Relaxed crystal structures

Cu2CdSnS4 (I-42m), relaxed in HSE06:
{"group": "I-42m", "cell": {"a": 5.616, "c": 10.915}, "sites": [["Cu", "4d", 0, 0.5, 0.25], ["Cd", "2a", 0, 0, 0], ["Sn", "2b", 0, 0, 0.5], ["S", "8i", 0.2399, 0.2399, 0.3637]]}

CdSnSbP (Cc), relaxed in HSE06:
{"group": "Cc", "cell": {"a": 8.842, "b": 8.852, "c": 7.449, "beta": 125.25}, "sites": [["Cd", "4a", 0, 0.147, 0], ["Sn", "4a", 0.0348, 0.3882, 0.5009], ["Sb", "4a", 0.1467, 0.1228, 0.7502], ["P", "4a", 0.1431, 0.3811, 0.2506]]}

CuCdAlTe3 (Cc), relaxed in HSE06:
{"group": "Cc", "cell": {"a": 7.586, "b": 13.249, "c": 7.559, "beta": 108.44}, "sites": [["Al", "4a", 0, 0.0836, 0], ["Cd", "4a", -0.0144, 0.4095, -0.0075], ["Cu", "4a", 0.0011, 0.755, -0.0154], ["Te", "4a", 0.3623, 0.0947, 0.0982], ["Te", "4a", 0.3873, 0.4158, 0.1264], ["Te", "4a", 0.3596, 0.7361, 0.1249]]}

CuCdAlTe3 (C222), relaxed in HSE06:
{"group": "C222", "cell": {"a": 18.695, "b": 6.186, "c": 6.232}, "sites": [["Cd", "2a", 0, 0, 0], ["Cd", "2c", 0.5, 0, 0.5], ["Cu", "4e", 0.3269, 0, 0], ["Al", "4f", 0.1708, 0, 0.5], ["Te", "8l", 0.0946, 0.2518, 0.2459], ["Te", "4k", 0.25, 0.25, 0.7517]]}
